Relaxed structures from a DFT study of these cases:
- KTaO3 (Pm-3m)
- perovskite KTaO3; stress-free
- ilmenite-type KTaO3; stress-free
- 4H hexagonal KTaO3; stress-free
- defect-pyrochlore KTaO3; stress-free

They can include metastable forms, forms that only their symmetry keeps from distorting, and reference structures, such as a clean host or a free molecule. Many lattices were held, and may come from another functional. Learned potentials proposed many of the starting structures, and made any amorphous part.

A crystal, started in the perovskite structure (KTaO3), relaxed in PBEsol with the lattice free:
{"group": "Pm-3m", "cell": {"a": 3.987}, "sites": [["K", "1b", 0.5, 0.5, 0.5], ["O", "3d", 0, 0, 0.5], ["Ta", "1a", 0, 0, 0]]}

A crystal, started in the perovskite structure (KTaO3), relaxed in r2SCAN+rVV10 with the lattice free:
{"group": "Pm-3m", "cell": {"a": 3.982}, "sites": [["K", "1a", 0, 0, 0], ["O", "3c", 0, 0.5, 0.5], ["Ta", "1b", 0.5, 0.5, 0.5]]}

A crystal, started in the perovskite structure (KTaO3), relaxed in LDA with the lattice free:
{"group": "Pm-3m", "cell": {"a": 3.957}, "sites": [["K", "1b", 0.5, 0.5, 0.5], ["O", "3d", 0, 0, 0.5], ["Ta", "1a", 0, 0, 0]]}

A crystal, started in the ilmenite structure (KTaO3), relaxed in PBEsol with the lattice free:
{"group": "R-3", "cell": {"a": 5.433, "c": 17.7}, "sites": [["K", "6c", 0, 0, 0.362], ["O", "18f", 0.0073, 0.5825, 0.4347], ["Ta", "6c", 0, 0, 0.158]]}

A crystal, started in the ilmenite structure (KTaO3), loosely relaxed in r2SCAN+rVV10 with the lattice free:
{"group": "R-3", "cell": {"a": 5.428, "c": 17.615}, "sites": [["K", "6c", 0, 0, 0.3612], ["O", "18f", 0.0072, 0.5835, 0.4346], ["Ta", "6c", 0, 0, 0.1578]]}

A crystal, started in the ilmenite structure (KTaO3), loosely relaxed in LDA with the lattice free:
{"group": "R-3", "cell": {"a": 5.391, "c": 17.258}, "sites": [["K", "6c", 0, 0, 0.3614], ["O", "18f", 0.0087, 0.5841, 0.4334], ["Ta", "6c", 0, 0, 0.1574]]}

A crystal, started in the hexagonal perovskite structure (KTaO3), relaxed in PBEsol with the lattice free:
{"group": "P2_1", "cell": {"a": 5.84, "b": 9.65, "c": 5.862, "beta": 119.61}, "sites": [["K", "2a", 0.0187, 0.9649, 0.026], ["K", "2a", 0.3344, 0.7494, 0.6656], ["O", "2a", 0.0059, 0.0057, 0.506], ["O", "2a", 0.1879, 0.2522, 0.8056], ["O", "2a", 0.1882, 0.2566, 0.371], ["O", "2a", 0.3775, 0.7498, 0.1946], ["O", "2a", 0.4948, 0.4974, 0.9924], ["O", "2a", 0.4961, 0.0027, 0.4999], ["Ta", "2a", 0.3093, 0.3951, 0.633], ["Ta", "2a", 0.357, 0.1088, 0.6984]]}

A crystal, started in the hexagonal perovskite structure (KTaO3), loosely relaxed in r2SCAN+rVV10 with the lattice free:
{"group": "P2_1", "cell": {"a": 5.818, "b": 9.64, "c": 5.835, "beta": 119.67}, "sites": [["K", "2a", 0.0186, 0.9797, 0.025], ["K", "2a", 0.3338, 0.7488, 0.6655], ["O", "2a", 0.0076, 0.0034, 0.508], ["O", "2a", 0.1876, 0.2536, 0.3703], ["O", "2a", 0.1878, 0.2505, 0.8074], ["O", "2a", 0.3754, 0.7485, 0.1926], ["O", "2a", 0.493, 0.4967, 0.99], ["O", "2a", 0.4986, 0.0009, 0.5022], ["Ta", "2a", 0.3084, 0.3931, 0.633], ["Ta", "2a", 0.3582, 0.1074, 0.6988]]}

A crystal, started in the hexagonal perovskite structure (KTaO3), loosely relaxed in LDA with the lattice free:
{"group": "P2_1", "cell": {"a": 5.768, "b": 9.599, "c": 5.786, "beta": 119.63}, "sites": [["K", "2a", 0.0171, 0.9588, 0.0231], ["K", "2a", 0.3347, 0.7497, 0.6658], ["O", "2a", 0.0027, 0.0083, 0.5022], ["O", "2a", 0.187, 0.2532, 0.8079], ["O", "2a", 0.188, 0.2575, 0.3701], ["O", "2a", 0.3745, 0.75, 0.1926], ["O", "2a", 0.4913, 0.0034, 0.4947], ["O", "2a", 0.4983, 0.4957, 0.9963], ["Ta", "2a", 0.3115, 0.3961, 0.6371], ["Ta", "2a", 0.3551, 0.1098, 0.695]]}

A crystal, started in the pyrochlore structure (KTaO3), relaxed in PBEsol with the lattice free:
{"group": "Fd-3m", "origin": 2, "cell": {"a": 10.565}, "sites": [["K", "16d", 0, 0, 0.5], ["O", "48f", 0.0639, 0.375, 0.375], ["Ta", "16c", 0, 0, 0]]}

A crystal, started in the pyrochlore structure (KTaO3), loosely relaxed in r2SCAN+rVV10 with the lattice free:
{"group": "Fd-3m", "origin": 2, "cell": {"a": 10.552}, "sites": [["K", "16d", 0, 0, 0.5], ["O", "48f", 0.0641, 0.375, 0.375], ["Ta", "16c", 0, 0, 0]]}

A crystal, started in the pyrochlore structure (KTaO3), loosely relaxed in LDA with the lattice free:
{"group": "Fd-3m", "origin": 2, "cell": {"a": 10.475}, "sites": [["K", "16d", 0, 0, 0.5], ["O", "48f", 0.0649, 0.375, 0.375], ["Ta", "16c", 0, 0, 0]]}
